Relaxed point defects in Hf3N6Mg2Li2 (C2/m)

Each is one defect in a periodic cell, named by the atoms that it adds and removes. Nearby atoms may have rearranged, and its site needn't be the most stable one. Unless it was free, the lattice is the bulk crystal's, which may come from another functional.

One N vacancy (Hf21Li14Mg14N41), relaxed in r2SCAN:
90
Lattice="-8.6265 -1.6186 5.7224 -8.2326 -4.8557 -5.1946 -8.8235 -11.3301 11.1809" pbc="T T T"
Mg -9.918 -4.859 -2.795
N -7.468 -3.24 -0.956
N -10.375 -8.1 -0.826
N -13.151 -6.479 -0.834
N -10.374 -4.86 -0.824
Hf -2.828 -1.635 0.04
Hf -8.415 -4.866 0.232
Hf -5.638 -3.248 0.226
Hf -11.213 -6.48 0.288
Hf -14.002 -8.161 0.437
N -6.466 -4.857 1.339
N -3.695 -3.228 1.377
N -9.371 -6.478 1.466
N -9.38 -3.242 1.473
N -14.889 -9.693 1.602
N -12.13 -8.094 1.632
N -12.133 -4.862 1.633
Li -4.611 -1.625 2.191
Li -13.016 -9.716 2.456
Li -12.902 -6.479 2.487
Mg -10.132 -8.094 2.666
Mg -10.133 -4.862 2.665
Mg -6.933 -4.868 3.304
Mg -15.314 -6.479 3.485
Li -3.994 -3.231 3.507
Mg -15.37 -12.942 3.578
Mg -15.327 -9.711 3.58
Li -12.455 -11.345 3.788
Li -12.462 -8.114 3.787
Li -12.463 -4.842 3.788
N -4.929 -4.82 4.346
N -7.665 -6.478 4.507
N -7.661 -3.218 4.544
N -13.349 -9.73 4.609
N -10.581 -8.096 4.635
N -13.344 -6.48 4.604
N -10.584 -4.851 4.64
N -16.09 -14.593 4.811
N -16.093 -11.333 4.778
N -16.097 -8.096 4.767
Hf -11.424 -9.713 5.744
Hf -8.634 -8.087 5.718
Hf -11.422 -6.475 5.735
Hf -5.837 -6.49 5.713
Hf -8.624 -4.842 5.727
Hf -17.04 -12.969 5.998
Hf -19.819 -11.335 6.013
Hf -14.252 -11.311 5.975
Hf -17.044 -9.715 5.979
Hf -14.25 -8.085 5.953
N -9.572 -9.709 6.931
N -9.574 -6.475 6.927
N -9.576 -3.226 6.92
N -15.085 -12.971 7.059
N -12.325 -11.328 7.097
N -15.09 -9.716 7.072
N -12.328 -8.089 7.096
N -18.008 -14.582 7.183
N -18.005 -11.334 7.2
N -20.754 -12.964 7.369
Li -13.217 -12.952 7.914
Li -13.215 -9.701 7.922
Li -13.223 -6.465 7.909
Mg -10.354 -11.328 8.101
Mg -10.353 -8.088 8.122
Mg -10.323 -4.857 8.12
Li -21.666 -14.585 8.195
Mg -18.758 -12.956 8.395
Mg -15.529 -12.954 9.036
Mg -15.53 -9.715 9.046
Li -12.656 -11.326 9.246
Li -12.662 -8.08 9.253
Li -21.045 -16.203 9.493
N -13.547 -12.943 10.067
N -10.779 -11.33 10.079
N -13.551 -9.703 10.074
N -10.785 -8.097 10.102
N -16.3 -11.335 10.237
N -21.983 -14.611 10.331
N -19.211 -12.955 10.363
Hf -8.94 -11.332 11.099
Hf -11.651 -9.695 11.225
Hf -17.239 -12.944 11.445
Hf -14.457 -11.337 11.424
Hf -20.017 -14.568 11.471
Hf -22.821 -16.124 11.617
N -15.297 -12.953 12.531
N -15.295 -9.707 12.536
N -12.533 -11.335 12.558
Mg -15.72 -12.953 14.519
